Relaxed structures from a DFT study of a single Co adatom on monolayer 1T-SnS2

They can include metastable forms and reference structures, such as a clean host or a free molecule. Learned potentials proposed many of the starting structures, and made any amorphous part.

A clean slab (32 S and 16 Sn atoms), relaxed in r2SCAN+rVV10:
48
Lattice="14.6212 0 0 7.3106 12.6623 0 0 0 18.4" pbc="T T F"
S 3.655 2.11 2
S 7.311 2.11 2
S 10.966 2.11 2
S 14.621 2.11 2
S 5.483 5.276 2
S 9.138 5.276 2
S 12.793 5.276 2
S 16.449 5.276 2
S 7.311 8.442 2
S 10.966 8.442 2
S 14.621 8.442 2
S 18.276 8.442 2
S 9.138 11.607 2
S 12.793 11.607 2
S 16.449 11.607 2
S 20.104 11.607 2
Sn 0 0 3.466
Sn 3.655 0 3.466
Sn 7.311 0 3.466
Sn 10.966 0 3.466
Sn 1.828 3.166 3.466
Sn 5.483 3.166 3.466
Sn 9.138 3.166 3.466
Sn 12.794 3.166 3.466
Sn 3.655 6.331 3.466
Sn 7.311 6.331 3.466
Sn 10.966 6.331 3.466
Sn 14.621 6.331 3.466
Sn 5.483 9.497 3.466
Sn 9.138 9.497 3.466
Sn 12.793 9.497 3.466
Sn 16.449 9.497 3.466
S 1.828 1.055 4.932
S 5.483 1.055 4.932
S 9.138 1.055 4.932
S 12.793 1.055 4.932
S 3.655 4.221 4.932
S 7.311 4.221 4.932
S 10.966 4.221 4.932
S 14.621 4.221 4.932
S 5.483 7.386 4.932
S 9.138 7.386 4.932
S 12.793 7.386 4.932
S 16.449 7.386 4.932
S 7.311 10.552 4.932
S 10.966 10.552 4.932
S 14.621 10.552 4.932
S 18.276 10.552 4.932

A clean slab (32 S and 16 Sn atoms), relaxed in rev-vdW-DF2:
48
Lattice="14.7316 0 0 7.3658 12.7579 0 0 0 18.5389" pbc="T T F"
S 3.683 2.126 2.007
S 7.366 2.126 2.007
S 11.049 2.126 2.007
S 14.732 2.126 2.007
S 5.524 5.316 2.007
S 9.207 5.316 2.007
S 12.89 5.316 2.007
S 16.573 5.316 2.007
S 7.366 8.505 2.007
S 11.049 8.505 2.007
S 14.732 8.505 2.007
S 18.414 8.505 2.007
S 9.207 11.695 2.007
S 12.89 11.695 2.007
S 16.573 11.695 2.007
S 20.256 11.695 2.007
Sn 0 0 3.492
Sn 3.683 0 3.492
Sn 7.366 0 3.492
Sn 11.049 0 3.492
Sn 1.841 3.189 3.492
Sn 5.524 3.189 3.492
Sn 9.207 3.189 3.492
Sn 12.89 3.189 3.492
Sn 3.683 6.379 3.492
Sn 7.366 6.379 3.492
Sn 11.049 6.379 3.492
Sn 14.732 6.379 3.492
Sn 5.524 9.569 3.492
Sn 9.207 9.569 3.492
Sn 12.89 9.569 3.492
Sn 16.573 9.569 3.492
S 1.841 1.063 4.977
S 5.524 1.063 4.977
S 9.207 1.063 4.977
S 12.89 1.063 4.977
S 3.683 4.253 4.977
S 7.366 4.253 4.977
S 11.049 4.253 4.977
S 14.732 4.253 4.977
S 5.524 7.442 4.977
S 9.207 7.442 4.977
S 12.89 7.442 4.977
S 16.573 7.442 4.977
S 7.366 10.632 4.977
S 11.049 10.632 4.977
S 14.732 10.632 4.977
S 18.415 10.632 4.977

A clean slab (32 S and 16 Sn atoms), relaxed in PBEsol:
48
Lattice="14.5828 0 0 7.2914 12.629 0 0 0 18.3516" pbc="T T F"
S 3.646 2.105 1.983
S 7.291 2.105 1.983
S 10.937 2.105 1.983
S 14.583 2.105 1.983
S 5.468 5.262 1.983
S 9.114 5.262 1.983
S 12.76 5.262 1.983
S 16.406 5.262 1.983
S 7.291 8.419 1.983
S 10.937 8.419 1.983
S 14.583 8.419 1.983
S 18.228 8.419 1.983
S 9.114 11.577 1.983
S 12.76 11.577 1.983
S 16.406 11.577 1.983
S 20.051 11.577 1.983
Sn 0 0 3.457
Sn 3.646 0 3.457
Sn 7.291 0 3.457
Sn 10.937 0 3.457
Sn 1.823 3.157 3.457
Sn 5.469 3.157 3.457
Sn 9.114 3.157 3.457
Sn 12.76 3.157 3.457
Sn 3.646 6.315 3.457
Sn 7.291 6.315 3.457
Sn 10.937 6.315 3.457
Sn 14.583 6.315 3.457
Sn 5.468 9.472 3.457
Sn 9.114 9.472 3.457
Sn 12.76 9.472 3.457
Sn 16.406 9.472 3.457
S 1.823 1.052 4.931
S 5.468 1.052 4.931
S 9.114 1.052 4.931
S 12.76 1.052 4.931
S 3.646 4.21 4.931
S 7.291 4.21 4.931
S 10.937 4.21 4.931
S 14.583 4.21 4.931
S 5.469 7.367 4.931
S 9.114 7.367 4.931
S 12.76 7.367 4.931
S 16.406 7.367 4.931
S 7.291 10.524 4.931
S 10.937 10.524 4.931
S 14.583 10.524 4.931
S 18.228 10.524 4.931
